Relaxed crystal structures

SrCaZnP2 (Cmc21), relaxed in r2SCAN:
{"group": "Cmc2_1", "cell": {"a": 4.075, "b": 16.359, "c": 7.351}, "sites": [["Sr", "4a", 0, 0.0316, 0], ["Ca", "4a", 0, 0.2066, 0.3303], ["Zn", "4a", 0, 0.3791, 0.106], ["P", "4a", 0, 0.171, 0.7283], ["P", "4a", 0, 0.4235, 0.7989]]}

Sr2CdP2 (Cmc21), relaxed in r2SCAN:
{"group": "Cmc2_1", "cell": {"a": 4.343, "b": 16.564, "c": 7.537}, "sites": [["Sr", "4a", 0, 0.0371, 0], ["Sr", "4a", 0, 0.2033, 0.3432], ["Cd", "4a", 0, 0.404, 0.1536], ["P", "4a", 0, 0.1744, 0.7424], ["P", "4a", 0, 0.4391, 0.7975]]}

LiCdInP2 (P-4m2), relaxed in r2SCAN:
{"group": "P-4m2", "cell": {"a": 4.208, "c": 6.1}, "sites": [["Cd", "1a", 0, 0, 0], ["Li", "1b", 0.5, 0.5, 0], ["In", "1c", 0.5, 0.5, 0.5], ["P", "2g", 0, 0.5, 0.2502]]}

LiZnInAsP (Pmm2), relaxed in r2SCAN:
{"group": "Pmm2", "cell": {"a": 4.107, "b": 4.143, "c": 6.047}, "sites": [["Zn", "1a", 0, 0, 0], ["Li", "1d", 0.5, 0.5, 0.991], ["In", "1d", 0.5, 0.5, 0.4836], ["P", "1b", 0, 0.5, 0.2218], ["As", "1c", 0.5, 0, 0.7552]]}

Li2CdZnIn2As2P2 (Fmm2), relaxed in r2SCAN:
{"group": "Fmm2", "cell": {"a": 8.356, "b": 8.453, "c": 12.209}, "sites": [["Zn", "4a", 0, 0, 0], ["Cd", "4a", 0, 0, 0.497], ["Li", "8b", 0.25, 0.25, 0.9932], ["In", "8b", 0.25, 0.25, 0.2401], ["P", "8c", 0, 0.2365, 0.113], ["As", "8d", 0.2354, 0, 0.8717]]}

Li3CdZn2In3As3P3 (Pmm2), relaxed in r2SCAN:
{"group": "Pmm2", "cell": {"a": 12.473, "b": 4.194, "c": 6.092}, "sites": [["Cd", "1a", 0, 0, 0.996], ["Zn", "2e", 0.3377, 0, 0.0035], ["Li", "2f", 0.1676, 0.5, 0.9945], ["Li", "1d", 0.5, 0.5, 0.9885], ["In", "2f", 0.1714, 0.5, 0.486], ["In", "1d", 0.5, 0.5, 0.4849], ["P", "1b", 0, 0.5, 0.2472], ["P", "2f", 0.3355, 0.5, 0.2211], ["As", "2e", 0.1787, 0, 0.7506], ["As", "1c", 0.5, 0, 0.7548]]}

LiZnInAsP (Pmm2), relaxed in r2SCAN:
{"group": "Pmm2", "cell": {"a": 4.139, "b": 4.151, "c": 12.014}, "sites": [["Zn", "1a", 0, 0, 0], ["Li", "1d", 0.5, 0.5, 1.0095], ["P", "1b", 0, 0.5, 0.1214], ["Zn", "1d", 0.5, 0.5, 0.2444], ["Li", "1a", 0, 0, 0.2316], ["P", "1c", 0.5, 0, 0.3521], ["In", "1a", 0, 0, 0.4826], ["As", "1b", 0, 0.5, 0.6142], ["In", "1d", 0.5, 0.5, 0.7466], ["As", "1c", 0.5, 0, 0.883]]}

LiZnInAsP (P3m1), relaxed in r2SCAN:
{"group": "P3m1", "cell": {"a": 4.131, "c": 6.81}, "sites": [["Li", "1a", 0, 0, 0], ["P", "1b", "1/3", "2/3", 0.1958], ["In", "1c", "2/3", "1/3", 0.3546], ["Zn", "1b", "1/3", "2/3", 0.8189], ["As", "1c", "2/3", "1/3", 0.7367]]}
